Relaxed structures from a DFT study of the etch step (*Ge)3GeCl + H2O(g) + H2O(g) → (*Ge)3Ge(OH) + HCl(g) + H2O(g) (H2O replacing Cl, with a second H2O as the proton's relay) on Ge(111), with one Cl on each top Ge atom

They can include metastable forms, forms that only their symmetry keeps from distorting, and reference structures, such as a clean host or a free molecule. Many lattices were held, and may come from another functional. Learned potentials proposed many of the starting structures, and made any amorphous part.

A slab (9 Cl, 54 Ge, 13 H and 2 O atoms), relaxed in r2SCAN+rVV10 with the first 27 atoms held:
78
Lattice="11.9997 0 0 -5.9999 10.3921 0 0 0 27.5" pbc="T T F"
H 0 0 6
H 4 0 6
H 8 0 6
H -2 3.464 6
H 2 3.464 6
H 6 3.464 6
H -4 6.928 6
H 0 6.928 6
H 4 6.928 6
Ge 0 0 7.541
Ge 4 0 7.541
Ge 8 0 7.541
Ge -2 3.464 7.541
Ge 2 3.464 7.541
Ge 6 3.464 7.541
Ge -4 6.928 7.541
Ge 0 6.928 7.541
Ge 4 6.928 7.541
Ge 0 2.309 8.357
Ge 4 2.309 8.357
Ge 8 2.309 8.357
Ge -2 5.773 8.357
Ge 2 5.773 8.357
Ge 6 5.773 8.357
Ge -4 9.237 8.357
Ge 0 9.237 8.357
Ge 4 9.237 8.357
Ge 0.006 2.314 10.796
Ge 4.008 2.319 10.795
Ge 8.004 2.308 10.791
Ge -1.986 5.764 10.798
Ge 2.008 5.771 10.812
Ge 5.997 5.762 10.794
Ge -4 9.223 10.776
Ge 0.014 9.231 10.8
Ge 3.997 9.233 10.795
Ge 2.014 1.139 11.566
Ge 6.006 1.152 11.609
Ge 10.006 1.153 11.607
Ge 8.007 4.615 11.61
Ge -1.998 8.08 11.587
Ge 5.997 8.072 11.596
Ge 0.014 4.616 11.658
Ge 4.007 4.621 11.666
Ge 2.012 8.075 11.662
Ge 2.04 1.169 13.993
Ge 5.922 8.038 14.038
Ge -2.006 8.083 14.021
Ge 6.011 1.15 14.061
Ge 10.019 1.158 14.058
Ge 0.032 4.625 14.128
Ge 8.026 4.62 14.063
Ge 2.001 8.083 14.138
Ge 4.021 4.671 14.151
Ge -5.946 10.38 14.726
Ge 8.018 0.011 14.846
Ge 6.021 3.46 14.818
Ge 7.976 6.948 14.783
Ge -1.992 10.382 14.819
Ge 2.032 3.429 14.875
Ge -1.978 3.46 14.856
Ge -0.043 6.947 14.882
Ge 3.931 6.945 15.137
Cl 2.609 6.004 16.801
O 4.725 7.706 16.814
H 5.348 8.467 16.839
Cl -5.885 10.376 16.932
Cl 1.896 2.903 16.978
Cl 6.068 3.352 17.012
Cl 9.97 3.412 17.021
Cl 7.935 6.909 16.969
Cl -0.482 7.026 17
Cl -1.975 10.362 16.982
Cl 2.055 10.366 17.014
H 4.924 7.049 17.588
H 5.819 5.401 18.316
H 4.343 5.557 18.696
O 5.181 6.041 18.669

A slab (9 Cl, 54 Ge, 13 H and 2 O atoms), relaxed in r2SCAN+rVV10 with the first 27 atoms held:
78
Lattice="11.9997 0 0 -5.9999 10.3921 0 0 0 27.5" pbc="T T F"
H 0 0 6
H 4 0 6
H 8 0 6
H -2 3.464 6
H 2 3.464 6
H 6 3.464 6
H -4 6.928 6
H 0 6.928 6
H 4 6.928 6
Ge 0 0 7.541
Ge 4 0 7.541
Ge 8 0 7.541
Ge -2 3.464 7.541
Ge 2 3.464 7.541
Ge 6 3.464 7.541
Ge -4 6.928 7.541
Ge 0 6.928 7.541
Ge 4 6.928 7.541
Ge 0 2.309 8.357
Ge 4 2.309 8.357
Ge 8 2.309 8.357
Ge -2 5.773 8.357
Ge 2 5.773 8.357
Ge 6 5.773 8.357
Ge -4 9.237 8.357
Ge 0 9.237 8.357
Ge 4 9.237 8.357
Ge 0.004 2.306 10.793
Ge 3.999 2.312 10.806
Ge 7.996 2.308 10.794
Ge -2 5.774 10.794
Ge 2.001 5.77 10.794
Ge 5.997 5.765 10.794
Ge -3.996 9.235 10.794
Ge -0.005 9.237 10.796
Ge 3.996 9.239 10.789
Ge 2.002 1.148 11.629
Ge 6.001 1.153 11.628
Ge 10.002 1.155 11.608
Ge 0.001 4.615 11.608
Ge 4 4.621 11.644
Ge 8.002 4.616 11.617
Ge -1.998 8.079 11.63
Ge 2 8.081 11.604
Ge 6 8.078 11.591
Ge 2.006 8.077 14.049
Ge 6.007 8.076 14.031
Ge 2.005 1.153 14.084
Ge 6.001 1.154 14.085
Ge 10 1.159 14.059
Ge 0.002 4.622 14.055
Ge 3.996 4.63 14.106
Ge 8.008 4.619 14.072
Ge -1.989 8.079 14.085
Ge 6.006 3.467 14.85
Ge -3.999 6.931 14.843
Ge 2.01 10.38 14.833
Ge 5.997 10.375 14.82
Ge -1.989 3.464 14.851
Ge 1.993 3.461 14.854
Ge 0.017 6.924 14.852
Ge 4.014 6.947 14.863
Ge -1.995 10.387 14.862
O 4.051 6.918 16.658
Cl -1.957 3.448 17.006
Cl 1.952 3.449 17.011
Cl 6.041 3.448 17.02
Cl 0.084 6.873 17.002
Cl 7.959 6.918 17.003
H 4.259 7.786 17.034
Cl 5.921 10.241 16.988
Cl 2.058 10.306 16.998
Cl -1.992 10.383 17.022
H 3.884 5.828 18.156
H 4.229 4.575 18.976
O 3.844 5.455 19.054
H 2.276 5.328 19.576
Cl 1.019 5.19 19.993

A slab (9 Cl, 54 Ge, 13 H and 2 O atoms), relaxed in r2SCAN+rVV10 with the first 27 atoms held:
78
Lattice="11.9997 0 0 -5.9999 10.3921 0 0 0 27.5" pbc="T T F"
H 0 0 6
H 4 0 6
H 8 0 6
H -2 3.464 6
H 2 3.464 6
H 6 3.464 6
H -4 6.928 6
H 0 6.928 6
H 4 6.928 6
Ge 0 0 7.541
Ge 4 0 7.541
Ge 8 0 7.541
Ge -2 3.464 7.541
Ge 2 3.464 7.541
Ge 6 3.464 7.541
Ge -4 6.928 7.541
Ge 0 6.928 7.541
Ge 4 6.928 7.541
Ge 0 2.309 8.357
Ge 4 2.309 8.357
Ge 8 2.309 8.357
Ge -2 5.773 8.357
Ge 2 5.773 8.357
Ge 6 5.773 8.357
Ge -4 9.237 8.357
Ge 0 9.237 8.357
Ge 4 9.237 8.357
Ge 0.004 2.305 10.796
Ge 4.008 2.311 10.769
Ge 8.021 2.301 10.797
Ge -1.989 5.771 10.789
Ge 2.008 5.776 10.796
Ge 6.01 5.783 10.801
Ge -3.997 9.232 10.801
Ge 0.022 9.228 10.797
Ge 4.016 9.234 10.814
Ge 2.019 1.157 11.588
Ge 6.003 1.156 11.575
Ge 0.009 4.616 11.613
Ge 4.013 4.61 11.587
Ge 8.013 4.614 11.604
Ge -1.984 8.08 11.605
Ge 10.017 1.146 11.659
Ge 2.023 8.078 11.657
Ge 6.011 8.083 11.682
Ge 1.97 1.14 14.022
Ge 5.959 1.176 14.004
Ge 3.998 4.632 14.018
Ge 10 1.141 14.13
Ge 0.019 4.607 14.065
Ge 8.015 4.6 14.053
Ge -1.969 8.084 14.053
Ge 2.02 8.08 14.128
Ge 6.014 8.076 14.171
Ge 3.983 0.006 14.809
Ge 7.932 0.032 14.812
Ge 2.025 3.445 14.817
Ge 5.993 3.473 14.81
Ge -3.953 6.907 14.825
Ge 0.011 0.007 14.941
Ge -1.983 3.461 14.856
Ge 0.016 6.913 14.857
Ge 4.008 6.894 14.916
O 4.256 9.142 16.524
Cl 7.645 0.2 16.984
Cl 0.601 0.45 16.994
Cl 6.049 3.417 16.973
Cl -1.983 3.458 17.021
Cl 2.006 3.485 16.976
Cl 3.919 6.247 16.99
Cl -3.855 6.85 17.005
Cl 0.015 6.916 17.021
H 3.514 9.601 16.953
Cl -1.923 10.369 16.972
H 4.795 8.811 17.291
H 5.805 7.348 18.546
H 6.544 8.687 18.583
O 5.666 8.295 18.666

A slab (9 Cl, 54 Ge, 13 H and 2 O atoms), relaxed in r2SCAN+rVV10 with the first 27 atoms held:
78
Lattice="11.9997 0 0 -5.9999 10.3921 0 0 0 27.5" pbc="T T F"
H 0 0 6
H 4 0 6
H 8 0 6
H -2 3.464 6
H 2 3.464 6
H 6 3.464 6
H -4 6.928 6
H 0 6.928 6
H 4 6.928 6
Ge 0 0 7.541
Ge 4 0 7.541
Ge 8 0 7.541
Ge -2 3.464 7.541
Ge 2 3.464 7.541
Ge 6 3.464 7.541
Ge -4 6.928 7.541
Ge 0 6.928 7.541
Ge 4 6.928 7.541
Ge 0 2.309 8.357
Ge 4 2.309 8.357
Ge 8 2.309 8.357
Ge -2 5.773 8.357
Ge 2 5.773 8.357
Ge 6 5.773 8.357
Ge -4 9.237 8.357
Ge 0 9.237 8.357
Ge 4 9.237 8.357
Ge -0.015 2.307 10.793
Ge 7.994 2.304 10.794
Ge 3.992 2.36 10.812
Ge 2.039 5.747 10.813
Ge 5.948 5.743 10.812
Ge -2.009 5.775 10.783
Ge -4.013 9.236 10.781
Ge -0.012 9.233 10.786
Ge 3.99 9.24 10.794
Ge 2.001 1.154 11.579
Ge 5.983 1.153 11.586
Ge 9.991 1.152 11.64
Ge 0 4.626 11.584
Ge 7.989 4.622 11.584
Ge -2.014 8.082 11.602
Ge 1.99 8.071 11.59
Ge 5.993 8.068 11.582
Ge 3.995 4.615 11.84
Ge 2.002 1.131 14.014
Ge 6.007 1.124 14.024
Ge 0.003 4.604 14.025
Ge 8.018 4.617 14.019
Ge 2.002 8.075 14.034
Ge 6.006 8.078 14.018
Ge 10.002 1.145 14.105
Ge -2.006 8.076 14.055
Ge 4.007 4.6 14.469
Ge -1.993 3.473 14.839
Ge 0.002 6.915 14.797
Ge 7.991 6.916 14.824
Ge -5.979 10.371 14.836
Ge -1.997 10.39 14.821
Ge 1.994 10.368 14.846
Ge 1.926 3.394 14.89
Ge 6.101 3.397 14.873
Ge 4.012 7.003 14.891
Cl 4.011 0.054 16.983
Cl 1.395 3.072 16.97
Cl 6.623 3.145 16.981
Cl -1.992 3.578 16.999
O 3.992 4.515 16.981
Cl -0.037 6.948 16.979
Cl 7.952 6.888 16.989
Cl 4.062 7.573 16.983
Cl -5.888 10.309 16.992
Cl 1.928 10.327 17.007
H 4.847 4.414 17.418
H 3.383 4.92 17.648
H 2.191 6.481 18.545
H 1.505 5.127 18.686
O 2.346 5.575 18.838

A slab (9 Cl, 54 Ge, 13 H and 2 O atoms), relaxed in r2SCAN+rVV10 with the first 27 atoms held:
78
Lattice="11.9997 0 0 -5.9999 10.3921 0 0 0 27.5" pbc="T T F"
H 0 0 6
H 4 0 6
H 8 0 6
H -2 3.464 6
H 2 3.464 6
H 6 3.464 6
H -4 6.928 6
H 0 6.928 6
H 4 6.928 6
Ge 0 0 7.541
Ge 4 0 7.541
Ge 8 0 7.541
Ge -2 3.464 7.541
Ge 2 3.464 7.541
Ge 6 3.464 7.541
Ge -4 6.928 7.541
Ge 0 6.928 7.541
Ge 4 6.928 7.541
Ge 0 2.309 8.357
Ge 4 2.309 8.357
Ge 8 2.309 8.357
Ge -2 5.773 8.357
Ge 2 5.773 8.357
Ge 6 5.773 8.357
Ge -4 9.237 8.357
Ge 0 9.237 8.357
Ge 4 9.237 8.357
Ge -0.013 2.3 10.798
Ge 3.992 2.318 10.778
Ge 8.003 2.3 10.796
Ge -2.004 5.768 10.79
Ge 1.994 5.779 10.793
Ge 6 5.781 10.796
Ge -4.014 9.232 10.801
Ge 0 9.223 10.794
Ge 3.99 9.231 10.812
Ge 5.986 1.148 11.566
Ge 2.004 1.159 11.593
Ge -0.002 4.613 11.609
Ge 3.999 4.629 11.6
Ge 7.998 4.613 11.608
Ge -2.007 8.076 11.607
Ge 9.995 1.143 11.658
Ge 1.998 8.073 11.663
Ge 5.989 8.081 11.663
Ge 6.002 1.117 13.991
Ge 2.018 1.171 14.029
Ge 4.016 4.722 14.043
Ge 10.005 1.129 14.129
Ge 0.006 4.605 14.063
Ge 8.009 4.601 14.059
Ge 2.057 8.049 14.143
Ge -1.99 8.076 14.058
Ge 6.029 8.092 14.14
Ge 5.979 3.427 14.726
Ge 2.052 3.488 14.788
Ge -3.973 6.908 14.847
Ge 0.014 6.921 14.819
Ge -1.997 10.39 14.817
Ge 0.057 0.037 14.89
Ge 7.969 0 14.873
Ge -1.991 3.453 14.855
Ge 4.082 6.999 15.134
H 4.786 5.034 16.826
O 4.441 5.956 16.809
Cl 3.894 8.615 16.795
Cl 5.958 3.366 16.933
Cl 0.361 0.368 17.008
Cl 7.592 0.398 16.975
Cl -1.987 3.521 17.02
Cl 2.07 3.55 16.975
Cl -0.056 6.928 17.013
Cl 8.007 6.879 17.015
Cl -2.008 10.366 16.979
H 3.772 6.095 17.585
H 1.902 6.021 18.329
O 2.755 6.334 18.666
H 2.679 7.3 18.663

A slab (9 Cl, 54 Ge, 13 H and 2 O atoms), relaxed in r2SCAN+rVV10 with the first 27 atoms held:
78
Lattice="11.9997 0 0 -5.9999 10.3921 0 0 0 27.5" pbc="T T F"
H 0 0 6
H 4 0 6
H 8 0 6
H -2 3.464 6
H 2 3.464 6
H 6 3.464 6
H -4 6.928 6
H 0 6.928 6
H 4 6.928 6
Ge 0 0 7.541
Ge 4 0 7.541
Ge 8 0 7.541
Ge -2 3.464 7.541
Ge 2 3.464 7.541
Ge 6 3.464 7.541
Ge -4 6.928 7.541
Ge 0 6.928 7.541
Ge 4 6.928 7.541
Ge 0 2.309 8.357
Ge 4 2.309 8.357
Ge 8 2.309 8.357
Ge -2 5.773 8.357
Ge 2 5.773 8.357
Ge 6 5.773 8.357
Ge -4 9.237 8.357
Ge 0 9.237 8.357
Ge 4 9.237 8.357
Ge 0 2.314 10.795
Ge 4.002 2.313 10.794
Ge 7.996 2.31 10.794
Ge -1.999 5.775 10.794
Ge 1.998 5.776 10.794
Ge 6.001 5.777 10.795
Ge -4.001 9.239 10.796
Ge 0.001 9.241 10.798
Ge 3.999 9.238 10.796
Ge 2.003 1.158 11.612
Ge 6 1.156 11.629
Ge 9.999 1.157 11.609
Ge 0.001 4.621 11.621
Ge 4 4.622 11.612
Ge 8.002 4.62 11.613
Ge -1.998 8.084 11.619
Ge 2.001 8.083 11.622
Ge 6.001 8.084 11.625
Ge 1.999 1.168 14.062
Ge 5.996 1.166 14.086
Ge 9.992 1.168 14.059
Ge -0.004 4.625 14.074
Ge 3.999 4.621 14.06
Ge 7.993 4.621 14.061
Ge -2.003 8.089 14.073
Ge 1.999 8.088 14.076
Ge 5.996 8.083 14.081
Ge -0.004 0.012 14.823
Ge 3.994 0.006 14.849
Ge 8.001 0.006 14.85
Ge -3.998 6.926 14.848
Ge -2.005 3.473 14.853
Ge 2 3.474 14.853
Ge 5.998 3.476 14.862
Ge -0.002 6.934 14.855
Ge 3.996 6.925 14.852
Cl 0.001 0.055 16.996
Cl 2.019 3.465 17.01
Cl 6.005 3.543 17.007
Cl 9.997 3.46 17.011
Cl 0.003 6.932 17.015
Cl 4.009 6.869 17.009
Cl 8.009 6.877 17.011
Cl -2.014 10.388 17.011
Cl 2.026 10.391 17.011
H 5.297 8.464 18.876
H 6.807 8.469 18.98
O 6.016 8.232 19.476
O 5.931 5.389 19.575
H 5.97 6.363 19.588
H 5.889 5.14 20.502

A slab (8 Cl, 54 Ge, 10 H and 1 O atoms), relaxed in r2SCAN+rVV10 with the first 27 atoms held:
73
Lattice="11.9997 0 0 -5.9999 10.3921 0 0 0 27.5" pbc="T T F"
H 0 0 6
H 4 0 6
H 8 0 6
H -2 3.464 6
H 2 3.464 6
H 6 3.464 6
H -4 6.928 6
H 0 6.928 6
H 4 6.928 6
Ge 0 0 7.541
Ge 4 0 7.541
Ge 8 0 7.541
Ge -2 3.464 7.541
Ge 2 3.464 7.541
Ge 6 3.464 7.541
Ge -4 6.928 7.541
Ge 0 6.928 7.541
Ge 4 6.928 7.541
Ge 0 2.309 8.357
Ge 4 2.309 8.357
Ge 8 2.309 8.357
Ge -2 5.773 8.357
Ge 2 5.773 8.357
Ge 6 5.773 8.357
Ge -4 9.237 8.357
Ge 0 9.237 8.357
Ge 4 9.237 8.357
Ge 0.007 2.309 10.795
Ge 4.005 2.312 10.799
Ge 8.002 2.306 10.793
Ge -1.998 5.772 10.793
Ge 2.006 5.769 10.79
Ge 6.001 5.777 10.794
Ge -4.001 9.238 10.8
Ge 0.001 9.238 10.793
Ge 4.009 9.236 10.792
Ge 2.007 1.155 11.623
Ge 6.006 1.152 11.625
Ge 10.006 1.153 11.612
Ge 0.005 4.619 11.612
Ge 4.006 4.621 11.626
Ge 8.001 4.616 11.608
Ge -1.996 8.082 11.617
Ge 2.007 8.08 11.592
Ge 6.003 8.079 11.634
Ge 2.008 8.081 14.032
Ge 2.006 1.156 14.077
Ge 6.005 1.158 14.08
Ge 10.012 1.155 14.063
Ge 0.009 4.617 14.064
Ge 4.005 4.64 14.079
Ge 8.003 4.62 14.057
Ge -2.001 8.085 14.071
Ge 5.985 8.074 14.088
Ge -1.994 3.466 14.834
Ge 2.013 3.467 14.847
Ge 6.004 3.471 14.842
Ge -4 6.927 14.84
Ge 0.013 6.933 14.821
Ge 2.013 10.382 14.824
Ge 4.007 -0.001 14.853
Ge 3.98 6.939 14.897
Ge -5.99 10.386 14.85
O 4.019 6.915 16.675
Cl -1.988 3.457 16.995
Cl 2.016 3.479 17.008
Cl 6.022 3.465 17.003
Cl -3.981 6.909 17.001
Cl 0.118 6.937 16.991
Cl 2.063 10.287 16.993
Cl -5.995 10.382 17.012
Cl -1.983 10.374 17.014
H 3.248 7.344 17.071

A slab (8 Cl, 54 Ge, 10 H and 1 O atoms), relaxed in r2SCAN+rVV10 with the first 27 atoms held:
73
Lattice="11.9997 0 0 -5.9999 10.3921 0 0 0 27.5" pbc="T T F"
H 0 0 6
H 4 0 6
H 8 0 6
H -2 3.464 6
H 2 3.464 6
H 6 3.464 6
H -4 6.928 6
H 0 6.928 6
H 4 6.928 6
Ge 0 0 7.541
Ge 4 0 7.541
Ge 8 0 7.541
Ge -2 3.464 7.541
Ge 2 3.464 7.541
Ge 6 3.464 7.541
Ge -4 6.928 7.541
Ge 0 6.928 7.541
Ge 4 6.928 7.541
Ge 0 2.309 8.357
Ge 4 2.309 8.357
Ge 8 2.309 8.357
Ge -2 5.773 8.357
Ge 2 5.773 8.357
Ge 6 5.773 8.357
Ge -4 9.237 8.357
Ge 0 9.237 8.357
Ge 4 9.237 8.357
Ge 0.004 2.307 10.795
Ge 4.004 2.305 10.794
Ge 8.002 2.307 10.794
Ge -2.001 5.775 10.793
Ge 2 5.775 10.789
Ge 6.004 5.779 10.793
Ge -4.003 9.236 10.803
Ge 0.001 9.237 10.795
Ge 4.005 9.234 10.795
Ge 2.005 1.154 11.624
Ge 6.006 1.151 11.623
Ge 10.004 1.151 11.615
Ge 0.002 4.618 11.607
Ge 4.005 4.618 11.596
Ge 8.002 4.618 11.611
Ge -1.996 8.082 11.623
Ge 2.005 8.082 11.609
Ge 6 8.08 11.642
Ge 4.011 4.621 14.038
Ge 2.004 1.147 14.08
Ge 6.012 1.143 14.078
Ge 10.004 1.149 14.067
Ge 0.002 4.618 14.056
Ge 8.002 4.618 14.061
Ge -1.997 8.08 14.079
Ge 2.023 8.068 14.057
Ge 5.992 8.075 14.101
Ge -1.995 3.461 14.834
Ge 2.016 3.47 14.816
Ge 6.002 3.459 14.829
Ge 0.018 6.929 14.83
Ge 2.014 10.372 14.846
Ge 0.003 -0.001 14.86
Ge -3.995 6.923 14.854
Ge 4.006 6.908 14.89
Ge -1.991 10.389 14.858
O 4.098 6.946 16.666
Cl 0.019 0.019 17.019
Cl -1.977 3.467 16.995
Cl 5.988 3.497 16.993
Cl 2.077 3.579 16.987
Cl -3.968 6.913 17.014
Cl 0.104 6.922 16.998
Cl -1.987 10.389 17.019
Cl 2.029 10.363 17.007
H 3.427 6.386 17.082

A slab (8 Cl, 54 Ge, 10 H and 1 O atoms), relaxed in r2SCAN+rVV10 with the first 27 atoms held:
73
Lattice="11.9997 0 0 -5.9999 10.3921 0 0 0 27.5" pbc="T T F"
H 0 0 6
H 4 0 6
H 8 0 6
H -2 3.464 6
H 2 3.464 6
H 6 3.464 6
H -4 6.928 6
H 0 6.928 6
H 4 6.928 6
Ge 0 0 7.541
Ge 4 0 7.541
Ge 8 0 7.541
Ge -2 3.464 7.541
Ge 2 3.464 7.541
Ge 6 3.464 7.541
Ge -4 6.928 7.541
Ge 0 6.928 7.541
Ge 4 6.928 7.541
Ge 0 2.309 8.358
Ge 4 2.309 8.358
Ge 8 2.309 8.358
Ge -2 5.773 8.358
Ge 2 5.773 8.358
Ge 6 5.773 8.358
Ge -4 9.237 8.358
Ge 0 9.237 8.358
Ge 4 9.237 8.358
Ge 0.005 2.306 10.795
Ge 4.004 2.307 10.795
Ge 8.002 2.308 10.797
Ge -1.997 5.772 10.796
Ge 2.003 5.774 10.792
Ge 6.007 5.776 10.796
Ge -3.999 9.234 10.804
Ge 0.004 9.236 10.796
Ge 4.008 9.234 10.796
Ge 2.006 1.154 11.625
Ge 6.005 1.151 11.622
Ge 10.005 1.151 11.617
Ge 0.006 4.615 11.612
Ge 4.006 4.619 11.604
Ge 8.006 4.616 11.622
Ge -1.993 8.08 11.625
Ge 2.007 8.082 11.612
Ge 6.003 8.078 11.64
Ge 4.006 4.622 14.049
Ge 2 1.147 14.083
Ge 10.001 1.149 14.071
Ge 6.006 1.153 14.078
Ge 0.001 4.61 14.064
Ge 8.002 4.618 14.076
Ge -1.999 8.079 14.082
Ge 2.014 8.078 14.057
Ge 5.987 8.073 14.099
Ge 2.014 3.466 14.831
Ge 5.999 3.464 14.847
Ge 0.017 6.924 14.827
Ge -1.997 3.458 14.852
Ge -4 6.928 14.858
Ge 3.996 6.915 14.887
Ge -1.993 10.39 14.857
Ge 2.004 10.382 14.852
Ge 6 10.387 14.862
O 4.094 6.968 16.662
Cl 0.01 0.016 17.021
Cl -1.976 3.461 17.013
Cl 5.994 3.489 17.009
Cl 2.07 3.555 17
Cl -3.975 6.923 17.018
Cl 0.119 6.916 16.997
Cl -1.984 10.39 17.019
Cl 2.022 10.365 17.013
H 3.347 6.528 17.091

A slab (8 Cl, 54 Ge, 10 H and 1 O atoms), relaxed in r2SCAN+rVV10 with the first 27 atoms held:
73
Lattice="11.9997 0 0 -5.9999 10.3921 0 0 0 27.5" pbc="T T F"
H 0 0 6
H 4 0 6
H 8 0 6
H -2 3.464 6
H 2 3.464 6
H 6 3.464 6
H -4 6.928 6
H 0 6.928 6
H 4 6.928 6
Ge 0 0 7.541
Ge 4 0 7.541
Ge 8 0 7.541
Ge -2 3.464 7.541
Ge 2 3.464 7.541
Ge 6 3.464 7.541
Ge -4 6.928 7.541
Ge 0 6.928 7.541
Ge 4 6.928 7.541
Ge 0 2.309 8.357
Ge 4 2.309 8.357
Ge 8 2.309 8.357
Ge -2 5.773 8.357
Ge 2 5.773 8.357
Ge 6 5.773 8.357
Ge -4 9.237 8.357
Ge 0 9.237 8.357
Ge 4 9.237 8.357
Ge 0.004 2.309 10.794
Ge 4 2.314 10.805
Ge 7.995 2.306 10.794
Ge -1.997 5.771 10.795
Ge 2.007 5.774 10.794
Ge 6 5.766 10.794
Ge -3.992 9.239 10.795
Ge 0.005 9.237 10.796
Ge 4.005 9.236 10.789
Ge 2.001 1.153 11.63
Ge 6 1.151 11.629
Ge 10.001 1.154 11.605
Ge 0.007 4.618 11.612
Ge 4.002 4.622 11.641
Ge 8.004 4.614 11.615
Ge -1.993 8.08 11.619
Ge 2.008 8.082 11.61
Ge 6.007 8.077 11.595
Ge 6.003 8.071 14.036
Ge 2.008 1.156 14.087
Ge 6.007 1.154 14.085
Ge 10.003 1.152 14.055
Ge 0.005 4.614 14.062
Ge 4.005 4.631 14.101
Ge 8.004 4.614 14.068
Ge -1.987 8.076 14.072
Ge 2.025 8.067 14.057
Ge -1.992 3.458 14.843
Ge -3.996 6.928 14.831
Ge 0.021 6.923 14.837
Ge 2.011 10.372 14.831
Ge 6.001 10.372 14.818
Ge 2.004 3.465 14.858
Ge 6.007 3.464 14.858
Ge 4.024 6.934 14.891
Ge -1.992 10.384 14.854
O 4.044 6.848 16.667
Cl -1.971 3.432 17.004
Cl 6.033 3.446 17.018
Cl 1.994 3.453 17.018
Cl 0.043 6.906 16.999
Cl 7.971 6.921 16.994
Cl 2.061 10.309 16.999
Cl 5.928 10.251 16.989
Cl -1.995 10.368 17.015
H 4.244 7.703 17.075
